Relaxed structures from a DFT study of these cases:
- solid Al(C10H18N3)H2 (C10H18N3 has SMILES CN(C)Cc1ccc(CN(C)C)[n-]1); molecular crystal, 4 formula units per primitive cell
- gaseous Al(C10H18N3)H2 (C10H18N3 has SMILES CN(C)Cc1ccc(CN(C)C)[n-]1); 4 formula units per primitive cell

They can include metastable forms, forms that only their symmetry keeps from distorting, and reference structures, such as a clean host or a free molecule. Many lattices were held, and may come from another functional.

The crystal (Al(C10H18N3)H2), relaxed in rev-vdW-DF2 with the lattice free:
{"group": "P2_1/c", "cell": {"a": 11.485, "b": 8.791, "c": 12.644, "beta": 107.29}, "sites": [["Al", "4e", 0.1971, 0.0813, 0.3954], ["C", "4e", 0.0156, 0.1596, 0.6504], ["C", "4e", 0.1553, 0.7038, 0.0167], ["C", "4e", 0.1758, 0.7465, 0.3339], ["C", "4e", 0.2697, 0.1324, 0.0318], ["C", "4e", 0.277, 0.6342, 0.0737], ["C", "4e", 0.3532, 0.1346, 0.8772], ["C", "4e", 0.3748, 0.6613, 0.1676], ["C", "4e", 0.4053, 0.0612, 0.5889], ["C", "4e", 0.4408, 0.2017, 0.5383], ["C", "4e", 0.4572, 0.5355, 0.1776], ["H", "4e", 0.0396, 0.1221, 0.7372], ["H", "4e", 0.0508, 0.2233, 0.1491], ["H", "4e", 0.0592, 0.0843, 0.604], ["H", "4e", 0.0753, 0.1729, 0.395], ["H", "4e", 0.0842, 0.6633, 0.0527], ["H", "4e", 0.1407, 0.6288, 0.3317], ["H", "4e", 0.1555, 0.6705, 0.5222], ["H", "4e", 0.1559, 0.711, 0.7488], ["H", "4e", 0.1797, 0.0931, 0.9806], ["H", "4e", 0.2278, 0.0593, 0.2798], ["H", "4e", 0.2575, 0.1997, 0.101], ["H", "4e", 0.2681, 0.0868, 0.8223], ["H", "4e", 0.2751, 0.7462, 0.3728], ["H", "4e", 0.3281, 0.0329, 0.0656], ["H", "4e", 0.3865, 0.7407, 0.7225], ["H", "4e", 0.3963, 0.2053, 0.8279], ["H", "4e", 0.415, 0.039, 0.9136], ["H", "4e", 0.4546, 0.0217, 0.2601], ["H", "4e", 0.4905, 0.2144, 0.1007], ["H", "4e", 0.499, 0.1728, 0.4856], ["N", "4e", 0.118, 0.6537, 0.8979], ["N", "4e", 0.2969, 0.5, 0.0274], ["N", "4e", 0.3262, 0.2278, 0.9641]]}

A free molecule (1 Al, 10 C, 20 H and 3 N atoms), relaxed in rev-vdW-DF2:
34
pbc="F F F"
H 3.318 -1.979 -1.144
H 2.195 -3.227 1.002
H 2.529 2.869 -1.086
H 2.146 1.756 0.271
H 1.16 3.225 0.029
H -0.313 3.364 -1.9
H -0.495 1.961 -2.986
H 1.01 2.948 -3.036
H -2.69 -2.717 1.091
H -1.638 -2.236 -0.284
H -3.154 -1.343 0.022
H -3.324 0.071 1.994
H -1.904 0.305 3.048
H -2.802 -1.256 3.082
H 2.503 0.816 -2.335
H 0.914 0.159 -2.809
H -0.608 -2.605 2.287
H -0.031 -0.994 2.786
H -0.75 1.885 1.144
H -1.955 0.67 -1.074
C 2.419 -1.67 -0.615
C 1.82 -2.334 0.506
C 1.614 -0.574 -0.903
C 0.689 -1.601 0.843
N 0.578 -0.546 -0.015
C 1.713 2.427 -0.483
C 0.221 2.532 -2.381
C -2.312 -1.861 0.499
C -2.45 -0.427 2.438
C 1.517 0.497 -1.946
C -0.357 -1.593 1.916
N 0.788 1.659 -1.341
N -1.575 -0.916 1.362
Al -0.777 0.734 0.02
